Relaxed surfaces of Sc2SiAs (I41/amd)

Miller indices refer to the conventional cell with roughly a = 3.9 Å, c = 41.8 Å. A slab's termination, or an adsorbate's site, needn't be the most stable one. Unless it was free, the lattice is the bulk crystal's, which may come from another functional.

A (001) slab (4 As, 8 Sc and 4 Si atoms), relaxed in r2SCAN:
16
Lattice="3.8518 0 0 0 3.8518 0 0 0 33.2735" pbc="T T F"
As 0 2.889 7.361
Sc 1.926 0.963 7.705
Sc 0 2.889 10.039
Si 1.926 0.963 10.577
Si 1.926 2.889 12.214
Sc 0 0.963 12.716
Sc 1.926 2.889 15.243
As 0 0.963 15.326
As 1.926 2.889 17.947
Sc 0 0.963 18.03
Sc 1.926 2.889 20.557
Si 0 0.963 21.06
Si 1.926 0.963 22.696
Sc 0 2.889 23.234
Sc 1.926 0.963 25.569
As 0 2.889 25.913

A (001) slab with O added as an adsorbate (8 As, 1 O, 16 Sc and 8 Si atoms), relaxed in r2SCAN with the first 24 atoms held:
33
Lattice="3.8518 3.8518 0 -3.8518 3.8518 0 0 0 33.2735" pbc="T T F"
As 0 2.889 6.111
As 0 6.741 6.111
Sc -1.926 4.815 6.455
Sc 1.926 4.815 6.455
Sc 0 2.889 8.789
Sc 0 6.741 8.789
Si -1.926 4.815 9.327
Si 1.926 4.815 9.327
Si -1.926 2.889 10.964
Si 1.926 2.889 10.964
Sc 0 0.963 11.466
Sc 0 4.815 11.466
Sc -1.926 2.889 13.993
Sc 1.926 2.889 13.993
As 0 0.963 14.076
As 0 4.815 14.076
As -1.926 2.889 16.697
As 1.926 2.889 16.697
Sc 0 0.963 16.78
Sc 0 4.815 16.78
Sc -1.926 2.889 19.307
Sc 1.926 2.889 19.307
Si 0 0.963 19.81
Si 0 4.815 19.81
Si -1.965 4.82 21.45
Si 1.965 4.82 21.45
Sc 0 2.925 21.964
Sc 0 6.708 21.974
Sc -2.247 4.825 24.382
Sc 2.247 4.825 24.382
As 0 6.418 24.578
As 0 3.368 24.737
O 0 1.575 25.435

A (001) slab with O added as an adsorbate (8 As, 1 O, 16 Sc and 8 Si atoms), relaxed in r2SCAN with the first 24 atoms held:
33
Lattice="3.8518 3.8518 0 -3.8518 3.8518 0 0 0 33.2735" pbc="T T F"
As 0 2.889 6.111
As 0 6.741 6.111
Sc -1.926 4.815 6.455
Sc 1.926 4.815 6.455
Sc 0 2.889 8.789
Sc 0 6.741 8.789
Si -1.926 4.815 9.327
Si 1.926 4.815 9.327
Si -1.926 2.889 10.964
Si 1.926 2.889 10.964
Sc 0 0.963 11.466
Sc 0 4.815 11.466
Sc -1.926 2.889 13.993
Sc 1.926 2.889 13.993
As 0 0.963 14.076
As 0 4.815 14.076
As -1.926 2.889 16.697
As 1.926 2.889 16.697
Sc 0 0.963 16.78
Sc 0 4.815 16.78
Sc -1.926 2.889 19.307
Sc 1.926 2.889 19.307
Si 0 0.963 19.81
Si 0 4.815 19.81
Si -1.978 4.815 21.432
Si 1.978 4.815 21.432
Sc 0 2.934 21.982
Sc 0 6.695 21.982
Sc -2.301 4.815 24.382
Sc 2.301 4.815 24.382
As 0 3.458 24.656
As 0 6.172 24.656
O 0 0.963 25.495

A (001) slab (8 As, 16 Sc and 8 Si atoms), relaxed in r2SCAN with the first 24 atoms held:
32
Lattice="3.8518 3.8518 0 -3.8518 3.8518 0 0 0 33.2735" pbc="T T F"
As 0 2.889 6.111
As 0 6.741 6.111
Sc -1.926 4.815 6.455
Sc 1.926 4.815 6.455
Sc 0 2.889 8.789
Sc 0 6.741 8.789
Si -1.926 4.815 9.327
Si 1.926 4.815 9.327
Si -1.926 2.889 10.964
Si 1.926 2.889 10.964
Sc 0 0.963 11.466
Sc 0 4.815 11.466
Sc -1.926 2.889 13.993
Sc 1.926 2.889 13.993
As 0 0.963 14.076
As 0 4.815 14.076
As -1.926 2.889 16.697
As 1.926 2.889 16.697
Sc 0 0.963 16.78
Sc 0 4.815 16.78
Sc -1.926 2.889 19.307
Sc 1.926 2.889 19.307
Si 0 0.963 19.81
Si 0 4.815 19.81
Si -1.926 4.816 21.445
Si 1.926 4.816 21.445
Sc 0 2.889 21.985
Sc 0 6.742 21.985
Sc -1.926 4.816 24.317
Sc 1.926 4.816 24.317
As 0 2.891 24.664
As 0 6.744 24.663
